Relaxed structures: Im-3m Mo(100) on Fd-3m MgAl2O4(110)

9 cells of Mo(100) on 2 of MgAl2O4(110), with [031] along [1-1-2]; the film is strained by +4.5% and −1.5% in the plane and −0.9% along its normal. The learned potential PET-MAD placed the film on the substrate, for up to three pairs of terminations. DFT then relaxed up to 6 Å on each side of the interface, with the rest of the substrate held and the rest of the film rigid, and the same atoms of each slab alone.

The interface (Al56Mg28Mo72O112), relaxed in r2SCAN+rVV10:
268
Lattice="5.7005 8.0617 0 -5.7005 8.0617 0 0 0 46.08" pbc="T T F"
O -2.004 4.549 6.982
O -2.004 12.611 6.982
O -2.772 9.26 7.188
O 2.929 9.26 7.188
Al -2.694 11.063 7.315
Al 3.006 11.063 7.315
O 1.476 2.97 8.245
Mg -0.223 4.125 8.234
Mg -2.751 5.984 8.181
Mg 2.95 5.984 8.181
O 1.476 11.032 8.245
Mg -0.223 12.187 8.234
O -4.298 7.169 8.39
O 1.402 7.169 8.39
O -1.323 7.204 8.498
O 4.378 7.204 8.498
Al -4.129 8.952 8.462
Al 1.571 8.952 8.462
O -1.491 2.736 8.647
Al -1.535 8.942 8.603
Al 4.166 8.942 8.603
O -1.491 10.797 8.647
O 0.067 0.906 9.522
O 0.066 8.968 9.522
Al 0.059 6.991 9.674
Al 0.059 15.053 9.674
O -2.92 9.212 9.804
O 2.781 9.212 9.804
O -2.838 4.902 9.93
O 2.863 4.902 9.93
O 0.004 5.119 9.902
Al -2.833 11.097 9.949
Al 2.868 11.097 9.949
O 0.004 13.181 9.902
Mg 0.008 1.99 11.186
O 1.563 3.14 11.244
Al 1.419 5.048 11.21
Al -1.414 5.063 11.223
O -4.442 6.924 11.215
O -1.244 6.942 11.235
O 1.259 6.923 11.215
O 4.456 6.942 11.235
Mg 0.008 10.051 11.186
O 1.563 11.202 11.244
Al -1.414 13.125 11.223
Al 1.419 13.11 11.21
O -1.561 3.13 11.296
Mg -2.851 7.974 11.289
Mg 2.849 7.974 11.289
O -1.561 11.191 11.296
O -2.85 4.93 12.498
O 2.85 4.93 12.498
O 0 5.147 12.498
O 0 13.209 12.498
Al 0 7.054 12.651
Al -2.85 11.085 12.651
Al 2.85 11.085 12.651
Al 0 15.116 12.651
O 0 0.899 12.804
O 0 8.961 12.804
O -2.85 9.178 12.804
O 2.85 9.178 12.804
O -1.578 2.915 14.076
O 1.578 2.915 14.076
Mg 0 4.031 14.076
Mg -2.85 6.046 14.076
Mg 2.85 6.046 14.076
O -4.429 7.162 14.076
O -1.272 7.162 14.076
O 1.272 7.162 14.076
O 4.429 7.162 14.076
Al -4.275 9.069 14.076
Al -1.425 9.069 14.076
Al 1.425 9.069 14.076
Al 4.275 9.069 14.076
O -1.578 10.976 14.076
O 1.578 10.976 14.076
Mg 0 12.093 14.076
O 0 0.899 15.348
O 0 8.961 15.348
O -2.85 9.178 15.348
O 2.85 9.178 15.348
Al 0 7.054 15.501
Al -2.85 11.085 15.501
Al 2.85 11.085 15.501
Al 0 15.116 15.501
O -2.85 4.93 15.654
O 2.85 4.93 15.654
O 0 5.147 15.654
O 0 13.209 15.654
Mg 0 2.015 16.926
O -1.578 3.131 16.926
O 1.578 3.131 16.926
Al -1.425 5.039 16.926
Al 1.425 5.039 16.926
O -4.429 6.946 16.926
O -1.272 6.946 16.926
O 1.272 6.946 16.926
O 4.429 6.946 16.926
Mg -2.85 8.062 16.926
Mg 2.85 8.062 16.926
Mg 0 10.077 16.926
O -1.578 11.193 16.926
O 1.578 11.193 16.926
Al -1.425 13.1 16.926
Al 1.425 13.1 16.926
O -2.85 4.93 18.198
O 2.85 4.93 18.198
O 0 5.147 18.198
O 0 13.209 18.198
Al 0 7.054 18.351
Al -2.85 11.085 18.351
Al 2.85 11.085 18.351
Al 0 15.116 18.351
O 0 0.899 18.505
O 0 8.961 18.505
O -2.85 9.178 18.505
O 2.85 9.178 18.505
O -1.578 2.915 19.776
O 1.578 2.915 19.776
Mg 0 4.031 19.776
Mg -2.85 6.046 19.776
Mg 2.85 6.046 19.776
O -4.429 7.162 19.776
O -1.272 7.162 19.776
O 1.272 7.162 19.776
O 4.429 7.162 19.776
Al -4.275 9.069 19.776
Al -1.425 9.069 19.776
Al 1.425 9.069 19.776
Al 4.275 9.069 19.776
O -1.578 10.976 19.776
O 1.578 10.976 19.776
Mg 0 12.093 19.776
O 0 0.899 21.048
O 0 8.961 21.048
O -2.85 9.178 21.048
O 2.85 9.178 21.048
Al 0 7.054 21.202
Al -2.85 11.085 21.202
Al 2.85 11.085 21.202
Al 0 15.116 21.202
O -2.85 4.93 21.355
O 2.85 4.93 21.355
O 0 5.147 21.355
O 0 13.209 21.355
Mg -0.002 2.016 22.638
O -1.579 3.133 22.622
O 1.573 3.139 22.607
Al -1.426 5.029 22.638
Al 1.415 5.038 22.632
O -4.446 6.948 22.647
O -1.267 6.911 22.634
O 1.246 6.918 22.627
O 4.455 6.941 22.629
Mg -2.848 8.001 22.572
Mg 2.849 7.976 22.556
Mg -0.005 10.094 22.624
O -1.57 11.212 22.595
O 1.571 11.202 22.6
Al -1.414 13.117 22.639
Al 1.419 13.114 22.639
O -2.861 4.92 23.914
O 2.855 4.936 23.899
O -0.015 5.074 23.967
Al -2.834 11.127 23.982
Al 2.829 11.095 23.994
O 0.016 13.2 23.964
Al -0.04 6.955 24.146
O -2.865 9.225 24.066
O 2.879 9.189 24.055
O -0.04 8.941 24.203
Al -0.007 15.089 24.17
O -0.022 1.005 24.319
Al 1.487 8.936 25.206
Al -1.512 8.986 25.267
O 1.458 10.775 25.346
O 1.632 2.9 25.441
O -1.352 7.205 25.42
O 1.29 7.196 25.364
O 4.339 7.209 25.39
Al 4.171 8.981 25.372
Al -4.198 9.072 25.357
O -1.471 10.961 25.368
O -1.665 2.857 25.523
Mg -2.916 6.112 25.511
Mg 2.802 6.078 25.496
O -4.41 7.303 25.463
Mg -0.019 3.966 25.659
Mg 0.137 12.191 25.658
O 2.742 9.067 26.641
O -2.773 9.181 26.607
Al -2.655 11.144 26.733
O 2.151 12.76 26.681
Al 2.617 10.978 26.768
O 2.688 4.829 26.995
Mo -0.817 2.242 28.494
Mo 3.899 5.571 28.524
Mo -5.317 7.538 28.473
Mo 2.04 8.562 28.526
Mo 1.18 4.025 28.563
Mo -3.158 4.948 28.606
Mo -0.451 6.64 28.579
Mo -2.445 9.242 28.615
Mo -0.062 11.094 28.63
Mo 4.167 7.993 29.933
Mo -0.244 8.876 29.947
Mo 2.295 10.694 29.896
Mo 1.077 1.671 29.969
Mo -0.925 4.497 29.964
Mo 1.615 6.291 29.958
Mo -2.774 7.092 29.977
Mo -2.131 11.54 29.986
Mo 0.402 13.352 29.966
Mo -1.2 2.195 31.53
Mo 1.341 3.97 31.566
Mo -3.1 4.874 31.616
Mo 3.86 5.759 31.572
Mo -0.568 6.67 31.589
Mo -4.999 7.536 31.556
Mo 1.961 8.467 31.593
Mo -2.454 9.326 31.634
Mo 0.077 11.133 31.586
Mo 1.013 1.726 33.077
Mo -0.872 4.422 33.081
Mo 1.667 6.21 33.077
Mo -2.789 7.1 33.093
Mo 4.179 8.014 33.064
Mo -0.237 8.899 33.087
Mo 2.298 10.698 33.072
Mo -2.157 11.578 33.091
Mo 0.373 13.37 33.086
Mo -1.199 2.179 34.667
Mo 1.334 3.97 34.667
Mo -3.099 4.866 34.667
Mo 3.868 5.762 34.667
Mo -0.566 6.658 34.667
Mo -5 7.553 34.667
Mo 1.968 8.449 34.667
Mo -2.466 9.345 34.667
Mo 0.068 11.136 34.667
Mo 1.018 1.732 36.184
Mo -0.882 4.419 36.184
Mo 1.652 6.211 36.184
Mo -2.782 7.106 36.184
Mo 4.185 8.002 36.184
Mo -0.249 8.898 36.184
Mo 2.285 10.689 36.184
Mo -2.149 11.585 36.184
Mo 0.385 13.377 36.184
Mo -1.195 2.179 37.83
Mo 1.339 3.97 37.83
Mo -3.095 4.866 37.83
Mo 3.872 5.762 37.83
Mo -0.562 6.658 37.83
Mo -4.995 7.554 37.83
Mo 1.972 8.449 37.83
Mo -2.462 9.345 37.83
Mo 0.072 11.137 37.83
Mo 1.026 1.734 39.15
Mo -0.874 4.421 39.15
Mo 1.659 6.212 39.15
Mo -2.775 7.108 39.15
Mo 4.193 8.004 39.15
Mo -0.241 8.9 39.15
Mo 2.293 10.691 39.15
Mo -2.141 11.587 39.15
Mo 0.392 13.378 39.15

The strained slab of Im-3m Mo(100) alone (Mo72), relaxed in r2SCAN+rVV10:
72
Lattice="5.7005 8.0617 0 -5.7005 8.0617 0 0 0 24" pbc="T T F"
Mo -1.433 2.349 6.729
Mo 1.463 3.815 6.733
Mo 3.628 5.941 6.732
Mo 2.12 8.282 6.733
Mo -2.953 4.777 6.76
Mo -0.7 6.819 6.751
Mo -4.977 7.394 6.753
Mo -2.642 9.422 6.773
Mo 0.026 11.153 6.769
Mo 0.971 1.72 8.103
Mo -0.907 4.43 8.114
Mo 1.59 6.214 8.127
Mo -2.832 7.112 8.103
Mo 4.16 8.003 8.128
Mo -0.304 8.926 8.093
Mo 2.214 10.711 8.117
Mo -2.167 11.573 8.11
Mo 0.351 13.357 8.094
Mo -1.252 2.203 9.724
Mo 1.308 3.952 9.73
Mo -3.137 4.868 9.729
Mo 3.822 5.779 9.712
Mo -0.616 6.679 9.744
Mo -5.035 7.543 9.746
Mo 1.93 8.439 9.713
Mo -2.512 9.349 9.735
Mo 0.023 11.141 9.76
Mo 0.969 1.731 11.232
Mo -0.916 4.423 11.233
Mo 1.601 6.215 11.239
Mo -2.824 7.108 11.241
Mo 4.149 8.002 11.239
Mo -0.288 8.902 11.233
Mo 2.241 10.69 11.24
Mo -2.19 11.59 11.239
Mo 0.34 13.378 11.233
Mo -1.241 2.182 12.823
Mo 1.293 3.973 12.823
Mo -3.141 4.869 12.823
Mo 3.826 5.765 12.823
Mo -0.608 6.66 12.823
Mo -5.041 7.556 12.823
Mo 1.926 8.452 12.823
Mo -2.508 9.348 12.823
Mo 0.026 11.139 12.823
Mo 0.976 1.735 14.34
Mo -0.924 4.422 14.34
Mo 1.61 6.214 14.34
Mo -2.824 7.109 14.34
Mo 4.143 8.005 14.34
Mo -0.29 8.901 14.34
Mo 2.243 10.692 14.34
Mo -2.191 11.588 14.34
Mo 0.343 13.38 14.34
Mo -1.237 2.182 15.986
Mo 1.297 3.974 15.986
Mo -3.137 4.869 15.986
Mo 3.83 5.765 15.986
Mo -0.603 6.661 15.986
Mo -5.037 7.556 15.986
Mo 1.93 8.452 15.986
Mo -2.504 9.348 15.986
Mo 0.03 11.139 15.986
Mo 0.984 1.736 17.306
Mo -0.916 4.424 17.306
Mo 1.617 6.215 17.306
Mo -2.816 7.111 17.306
Mo 4.151 8.007 17.306
Mo -0.283 8.902 17.306
Mo 2.251 10.694 17.306
Mo -2.183 11.59 17.306
Mo 0.351 13.381 17.306
